Relaxed structures: Fddd TiSi2(001) on P6222 NbSi2(0001)

1 cell of TiSi2(001) on 1 of NbSi2(0001), with [110] along [11-20]; the film is strained by +0.7% and +0.1% in the plane and +0.1% along its normal. The learned potential PET-MAD placed the film on the substrate, for up to three pairs of terminations. DFT then relaxed up to 6 Å on each side of the interface, with the rest of the substrate held and the rest of the film rigid, and the same atoms of each slab alone.

The strained slab of Fddd TiSi2(001) alone (12 Si and 6 Ti atoms), relaxed in r2SCAN+rVV10:
18
Lattice="4.7846 0 0 -2.3923 4.1436 0 0 0 24" pbc="T T F"
Si 0.023 1.502 6.71
Si 2.376 2.64 6.71
Ti 0.002 4.143 6.702
Si 2.419 1.387 8.831
Si -0.021 2.754 8.83
Ti -2.389 4.142 8.778
Si 3.575 0.658 10.948
Si -1.177 3.484 10.947
Ti 1.199 2.071 10.951
Si 1.172 0.663 13.048
Ti -1.192 2.071 13.047
Si 1.225 3.478 13.049
Si 0.03 1.378 15.149
Si 2.366 2.76 15.151
Ti 0.002 4.141 15.182
Ti 0.001 0.001 17.273
Si 2.407 1.498 17.256
Si -0.008 2.642 17.253
